Relaxed surfaces of Ca2ScRuO6 (P21/c)

Miller indices refer to the conventional cell with roughly a = 5.5 Å, b = 5.7 Å, c = 9.6 Å, beta = 124.8°. A slab's termination, or an adsorbate's site, needn't be the most stable one. Unless it was free, the lattice is the bulk crystal's, which may come from another functional.

A (001) slab (8 Ca, 24 O, 4 Ru and 4 Sc atoms), relaxed in r2SCAN with the first 15 atoms held:
40
Lattice="5.4358 0 0 0 5.6 0 0 0 29.0786" pbc="T T F"
Ru 0.045 0 11.787
Sc 2.763 2.8 11.787
O 4.436 1.609 12.178
O 3.911 4.501 12.157
Ca 2.842 0.299 13.727
Ca 5.416 3.099 13.732
O 0.559 5.433 13.66
O 2.263 2.633 13.798
O 4.347 1.701 15.302
O 3.822 4.409 15.28
Sc 0.06 0 15.672
Ru 2.777 2.8 15.672
O 1.208 3.899 16.042
O 1.733 1.191 16.064
O 3.292 2.967 17.546
O 4.249 1.64 7.616
O 3.835 4.333 7.597
Sc 5.427 5.537 7.937
Ru 2.845 2.785 8.017
O 1.6 1.288 8.263
O 1.282 3.989 8.286
Ca 0.165 2.522 9.746
Ca 2.661 5.36 9.736
O 3.291 2.945 9.808
O 4.978 0.142 9.89
O 1.612 1.105 11.395
O 1.091 3.995 11.389
Ca 0.138 2.498 17.595
Ca 2.725 5.296 17.595
O 5.015 0.163 17.682
O 1.678 1.054 19.225
O 1.081 3.953 19.22
Ru 0.06 0.011 19.581
Sc 2.811 2.828 19.609
O 4.497 1.638 19.934
O 3.901 4.545 19.916
Ca 2.692 0.361 21.284
Ca 0.2 3.119 21.292
O 0.486 5.424 21.455
O 2.34 2.585 21.551

A (010) slab (8 Ca, 24 O, 4 Ru and 4 Sc atoms), relaxed in r2SCAN:
40
Lattice="5.4358 0 0 -0.0298 7.7703 0 0 0 25.8025" pbc="T T F"
O 4.353 0.166 7.79
O 4.604 3.787 7.805
O 2.263 1.855 8.428
Ca 5.294 5.815 8.537
Sc 2.918 3.8 8.663
Ru 2.823 0.069 8.791
O 2.963 5.888 8.797
Ca 0.023 1.979 8.887
O 1.02 7.497 9.698
O 1.036 4.229 9.913
O 3.634 0.336 10.43
O 3.797 3.508 10.457
Ca 2.583 5.769 11.189
O 0.474 2.003 11.33
Sc 0.044 0.008 11.479
Ru -0.008 3.87 11.479
O 4.906 5.76 11.579
Ca 2.752 1.972 11.889
O 1.54 4.237 12.62
O 1.628 7.383 12.669
O 4.36 3.498 13.134
O 4.273 0.352 13.183
Ca 0.02 5.857 13.914
O 2.203 1.875 14.224
Sc 2.747 3.894 14.324
Ru 2.695 7.755 14.324
O 3.178 5.888 14.473
Ca 5.316 1.884 14.614
O 1.065 7.393 15.346
O 0.901 4.221 15.373
O 3.769 0.344 15.89
O 3.753 3.612 16.105
Ca 2.727 5.864 16.916
O 0.26 2.003 17.006
Ru 0.091 3.954 17.012
Sc 0.186 7.685 17.14
Ca 2.591 1.93 17.265
O 4.966 5.74 17.376
O 1.621 4.05 18.013
O 1.872 7.672 17.997

A (11-1) slab (12 Ca, 36 O, 6 Ru and 6 Sc atoms), relaxed in r2SCAN with the first 20 atoms held:
60
Lattice="7.7703 0 0 0.0208 7.8043 0 0 0 25.5107" pbc="T T F"
Ca 1.976 1.825 11.41
Ca 1.982 5.827 11.513
O 3.542 0.074 11.612
O 7.414 3.244 11.591
O 0.419 0.078 11.749
O 4.291 3.248 11.728
Ca 5.872 5.299 11.827
Ca 5.857 1.496 11.93
O 5.947 7.222 13.14
O 3.539 5.437 13.25
O 0.416 5.573 13.258
O 2.051 3.081 13.372
Sc 0.042 3.554 13.62
Ru 3.927 3.554 13.62
Ru 0.052 7.456 13.62
Sc 3.937 7.456 13.62
O 5.802 4.027 13.868
O 7.438 1.534 13.982
O 4.314 1.671 13.99
O 1.928 7.69 14.1
O 3.485 3.976 7.691
O 7.377 7.335 7.723
Ca 1.967 2.301 7.813
O 0.394 4.04 7.809
Ca 2.033 5.664 7.799
O 4.246 7.29 7.822
Ca 5.843 1.311 8.031
Ca 5.914 5.59 8.078
O 5.932 3.386 9.155
O 3.522 1.638 9.337
O 0.39 1.783 9.353
O 2.049 7.089 9.504
Sc 3.956 3.669 9.655
Ru 7.775 3.666 9.687
Sc 0.051 7.559 9.67
Ru 3.926 7.557 9.708
O 5.776 0.228 9.991
O 7.406 5.538 10.042
O 4.335 5.677 10.048
O 1.906 3.922 10.103
Ca 2.002 5.656 15.383
O 3.551 3.867 15.535
O 7.47 7.009 15.505
Ca 1.992 1.72 15.562
O 0.45 3.877 15.622
O 4.302 6.986 15.581
Ca 5.886 1.412 15.844
Ca 5.894 5.305 15.914
O 3.777 1.46 17.101
O 0.195 1.583 17.112
O 5.929 3.335 17.157
O 2.077 7.187 17.181
Ru 0.111 3.518 17.415
Ru 3.987 7.333 17.374
Sc 3.877 3.496 17.486
Sc 0.078 7.356 17.459
O 5.82 7.637 17.715
O 7.6 5.334 17.786
O 4.153 5.512 17.791
O 1.889 3.524 17.931

A (10-1) slab (8 Ca, 24 O, 4 Ru and 4 Sc atoms), relaxed in r2SCAN:
40
Lattice="5.6 0 0 0 7.7703 0 0 0 25.4673" pbc="T T F"
O 1.112 0.086 7.787
O 0.801 3.807 7.753
O 3.015 5.909 8.143
Ca 5.473 5.792 8.401
Ca 5.42 1.954 8.622
Sc 2.49 3.922 8.609
Ru 2.689 7.705 8.716
O 2.975 1.894 8.831
O 4.518 7.555 9.607
O 4.479 4.211 9.848
O 1.681 4.261 10.397
O 1.907 7.512 10.378
O 0.237 2.034 10.865
Sc 5.589 0.037 11.353
Ca 2.583 1.985 11.397
Ru 0.015 3.905 11.369
Ca 3.152 5.774 11.357
O 5.478 5.795 11.846
O 4.033 3.525 12.446
O 3.944 0.397 12.505
O 1.233 0.411 13.022
O 1.144 3.539 12.964
O 2.678 5.911 13.623
Ru 2.814 0.031 14.1
Ca 5.382 1.951 14.072
Sc 2.789 3.899 14.115
Ca 0.352 5.933 14.111
O 3.037 1.902 14.604
O 4.707 4.194 15.09
O 4.48 7.445 15.071
O 1.679 7.496 15.62
O 1.718 4.151 15.861
O 0.174 2.042 16.637
Ca 2.62 1.982 16.846
Ru 5.489 4.001 16.753
Sc 5.289 0.014 16.859
Ca 2.673 5.915 17.067
O 0.215 5.797 17.325
O 3.601 0.129 17.715
O 3.912 3.85 17.681

A (11-3) slab (16 Ca, 48 O, 8 Ru and 8 Sc atoms), relaxed in r2SCAN:
80
Lattice="7.8044 0 0 0.2114 11.0257 0 0 0 25.5729" pbc="T T F"
O 3.695 7.05 7.618
O 7.719 3.57 7.723
O 3.763 1.742 7.761
O 0.342 9.134 7.773
O 5.799 0.115 8.193
Ca 5.883 2.581 8.498
Ca 1.823 2.667 8.6
Sc 7.864 5.237 8.623
Ru 3.988 0.185 8.727
O 2.173 5.03 8.7
Ru 3.996 5.67 8.737
O 5.937 5.976 8.657
Sc 7.997 10.791 8.688
Ca 6.274 8.287 8.75
Ca 2.198 8.401 8.771
O 2.027 0.068 8.979
O 4.307 9.354 9.498
O 4.49 3.964 9.755
O 7.523 1.63 9.887
O 0.529 7.125 9.853
O 3.742 6.547 10.35
O 7.508 9.774 10.338
O 4.297 0.982 10.37
O 7.69 4.388 10.45
O 2.007 2.734 10.916
Ca 1.912 5.341 11.238
Ca 5.784 5.412 11.289
O 2.097 8.827 11.348
Ru 0.123 2.711 11.433
Sc 4.027 2.834 11.412
O 6.131 7.743 11.404
Ru 0.227 8.235 11.401
Sc 4.13 8.384 11.361
Ca 2.241 0.147 11.498
Ca 6.115 0.201 11.674
O 6.042 2.736 11.941
O 0.374 1.087 12.478
O 4.529 9.989 12.536
O 3.706 4.493 12.55
O 0.691 6.769 12.583
O 3.559 1.533 12.99
O 0.545 3.808 13.023
O 7.737 9.338 13.037
O 3.876 7.215 13.095
O 6.013 5.565 13.632
Ca 5.94 8.101 13.899
Ru 4.127 5.591 14.14
Ca 2.01 8.154 14.075
Ru 4.023 0.067 14.172
O 5.924 0.559 14.169
Sc 0.224 5.467 14.161
O 2.364 10.501 14.225
Sc 0.332 10.944 14.212
Ca 6.271 2.89 14.284
Ca 2.338 2.961 14.335
O 2.243 5.568 14.657
O 4.365 3.914 15.123
O 0.508 1.755 15.223
O 7.757 7.32 15.203
O 4.758 9.553 15.235
O 3.721 1.177 15.72
O 4.532 6.671 15.686
O 7.565 4.338 15.818
O 7.959 9.974 16.075
O 2.223 8.233 16.594
Ca 5.78 0.014 16.823
Ru 0.254 2.631 16.836
Ru 0.262 8.117 16.846
Ca 2.263 10.926 16.802
O 6.118 2.326 16.916
O 2.077 3.272 16.873
Sc 4.269 8.537 16.885
Sc 4.191 3.064 16.95
Ca 2.428 5.635 16.973
Ca 6.172 5.72 17.075
O 6.256 8.186 17.38
O 0.488 6.56 17.812
O 4.12 10.194 17.8
O 4.335 4.731 17.85
O 0.555 1.251 17.954

A (111) slab (16 Ca, 48 O, 8 Ru and 8 Sc atoms), relaxed in r2SCAN:
80
Lattice="7.8044 0 0 -0.2528 10.9954 0 0 0 25.793" pbc="T T F"
O 7.647 4.378 7.833
O 0.067 9.92 7.82
O 3.973 0.752 7.86
O 3.737 6.289 7.858
O 5.91 8.13 8.247
Ca 1.827 5.501 8.649
Ca 5.789 5.62 8.605
O 6.075 2.335 8.744
Sc 3.98 2.43 8.721
Sc 3.905 7.97 8.744
Ca 5.813 10.962 8.728
O 2.027 3.161 8.799
Ru -0.111 8.404 8.827
Ru 0.092 2.877 8.87
Ca 2.017 10.761 8.922
O 1.858 8.299 9.064
O 0.489 1.105 9.727
O 7.608 6.581 9.719
O 4.103 9.862 9.912
O 4.478 4.284 10.02
O 7.24 9.324 10.355
O 3.724 1.544 10.527
O 7.684 3.657 10.536
O 4.278 7.063 10.503
O 2.128 5.404 10.984
Ca 5.693 2.793 11.443
Ca 2 2.891 11.364
Sc 0.218 0.039 11.476
O 5.987 0.451 11.541
Ru 4.012 5.413 11.511
Sc 0.12 5.545 11.497
O 1.963 10.422 11.474
Ru 3.856 10.889 11.517
Ca 2.28 8.101 11.594
Ca 5.988 8.023 11.783
O 5.898 5.493 12.026
O 3.722 3.828 12.611
O 0.338 7.245 12.58
O 4.259 9.327 12.606
O 0.67 1.573 12.751
O 3.518 6.576 13.042
O 3.85 0.904 13.213
O 0.466 4.321 13.182
O 7.481 9.817 13.187
O 6.095 2.656 13.767
Ca 6.005 0.126 14.01
Ca 1.908 0.048 14.199
Sc 4.069 2.604 14.296
Ru 0.177 2.736 14.282
O 6.006 7.698 14.252
Sc 3.971 8.11 14.317
Ru 0.079 8.256 14.276
O 1.972 8.723 14.319
Ca 2.189 5.258 14.429
Ca 6.299 5.356 14.35
O 2.06 2.745 14.809
O 7.714 1.086 15.29
O 4.309 4.493 15.257
O 0.464 6.605 15.266
O 4.5 9.82 15.438
O 7.515 3.865 15.773
O -0.167 9.283 15.881
O 4.384 1.568 16.074
O 3.699 7.044 16.066
O 2.077 10.845 16.729
Ru 4.096 5.272 16.923
Ca 1.918 8.384 16.871
Sc 0.283 0.179 17.049
O 2.161 4.988 16.994
O 5.918 5.814 17.049
Ru 4.046 10.741 16.966
Ca 2.361 2.648 17.144
Sc 0.208 5.719 17.072
Ca 5.927 8.182 17.065
Ca 6.204 2.529 17.188
O 6.083 0.019 17.546
O 0.452 1.86 17.935
O 0.215 7.397 17.933
O 4.345 3.771 17.96
O 3.868 9.224 17.973
